Tetragonal Ru2Ni4Al2C from first principles

This crystal was modelled from Ir2Ni4In2C (P4/mmm; itself a constructed crystal) by replacing In by Al, then replacing Ir by Ru.

The geometry is from r2SCAN (VASP, 520 eV cutoff) under symmetry constraints. Single-point runs followed with TPSS (VASP). Values from the machine-learned potential PET-OMat-S follow a separate relaxation.

Computing times, on virtual CPUs of a shared Intel Xeon server
Method | k-points | One run
r2SCAN (VASP) | 8×8×4 | 3.9 min on 2 CPUs
TPSS (VASP) | 8×8×4 | 7.1 min on 1 CPU
SCAN+rVV10 (VASP) | 8×8×4 | 2.6 min on 6 CPUs
HSE06 (VASP) | 8×8×4 | 18 min on 16 CPUs
PET-OMat-S | n/a | under 1 s on 1 CPU
One run is the wall time to compute the 9-atom cell from scratch, at fixed geometry with those k-points, plus any analysis of its bands, orbitals and charges, which differs between methods. HSE06 (VASP) takes its exact exchange from every second k-point along each axis.

A machine-learned potential finds that this structure, once disturbed, distorts and gains at least 18 meV per atom. The properties listed below are for a state with no moment on Ni. The formation energy's elemental references include diamond-cubic C. Optical values are for the mean permittivity over polarisations, from direct transitions, broadened by 0.1 eV or more, and lack excitons, local fields and phonons. They have a k-mesh of their own (14×14×6), which can leave them a few per cent off. Free electrons have Gaussian fillings of 0.2 eV here, and an assumed damping of 0.1 eV. In tests on known metals, the reflectance of orange or red light was typically 5 points off, but up to 30 in coloured ones such as copper and gold. In tests on known crystals, the index and extinction at 193 nm were typically 0.1 off, and at times 0.6.

The crystal is tetragonal (P4/mmm). Its primitive cell in extended XYZ format, in Å:
9
Lattice="3.7473 0 0 0 3.7473 0 0 0 7.4024" pbc="T T T"
C 0 0 0
Ni 0 1.874 3.701
Ni 1.874 0 3.701
Ni 0 1.874 0
Ni 1.874 0 0
Al 1.874 1.874 1.989
Al 1.874 1.874 5.413
Ru 0 0 1.934
Ru 0 0 5.468

Formation energy (eV/atom): r2SCAN gives −0.294, PET-OMat-S gives −0.283
Volume per atom (Å³): r2SCAN gives 11.55, PET-OMat-S gives 11.76
Reflectance at 589 nm (%): r2SCAN gives 57.9, TPSS gives 57.5
Refractive index at 589 nm: r2SCAN gives 2.66, TPSS gives 2.64
Extinction coefficient at 193 nm: r2SCAN gives 1.79, TPSS gives 1.94
Bulk modulus (GPa): PET-OMat-S gives 191

It has no band gap in r2SCAN, and the states at the Fermi level are mainly Ni d and Ru d. It has none in HSE06 either.

At 0 K, PET-OMat-S finds it unstable, with imaginary vibration in a supercell of 36 atoms (down to 50i cm⁻¹).